Relaxed surfaces of MgIr3O8 (Cmmm)

Miller indices refer to the conventional cell with roughly a = 6.4 Å, b = 6.4 Å, c = 6.3 Å. A slab's termination, or an adsorbate's site, needn't be the most stable one. Unless it was free, the lattice is the bulk crystal's, which may come from another functional.

A (100) slab (12 Ir, 4 Mg and 32 O atoms), relaxed in r2SCAN:
48
Lattice="6.2501 0 0 0 6.3335 0 0 0 26.4" pbc="T T F"
O 0 0 7.136
O 3.125 0 7.146
Ir 1.564 0 8.306
Ir 4.686 0 8.306
O 1.596 1.93 8.325
O 4.654 1.93 8.325
O 1.596 4.404 8.325
O 4.654 4.404 8.325
Mg 0 3.167 8.48
Ir 3.125 3.167 8.514
O 0 0 9.51
O 3.125 0 9.576
O 0 3.167 10.441
O 3.125 3.167 10.419
Mg 0 0 11.519
Ir 3.125 0 11.555
O 1.603 1.252 11.584
O 4.647 1.252 11.584
Ir 1.544 3.167 11.641
Ir 4.706 3.167 11.641
O 1.603 5.081 11.584
O 4.647 5.081 11.584
O 0 3.167 12.84
O 3.125 3.167 12.861
O 3.125 0 13.539
O 0 0 13.56
Ir 1.544 0 14.759
Ir 4.706 0 14.759
O 1.603 1.915 14.816
O 4.647 1.915 14.816
Ir 3.125 3.167 14.845
O 1.603 4.419 14.816
O 4.647 4.419 14.816
Mg 0 3.167 14.881
O 0 0 15.959
O 3.125 0 15.981
O 3.125 3.167 16.824
O 0 3.167 16.89
Mg 0 0 17.92
Ir 3.125 0 17.886
O 1.596 1.237 18.075
O 4.654 1.237 18.075
Ir 1.564 3.167 18.094
Ir 4.686 3.167 18.094
O 1.596 5.097 18.075
O 4.654 5.097 18.075
O 0 3.167 19.264
O 3.125 3.167 19.254
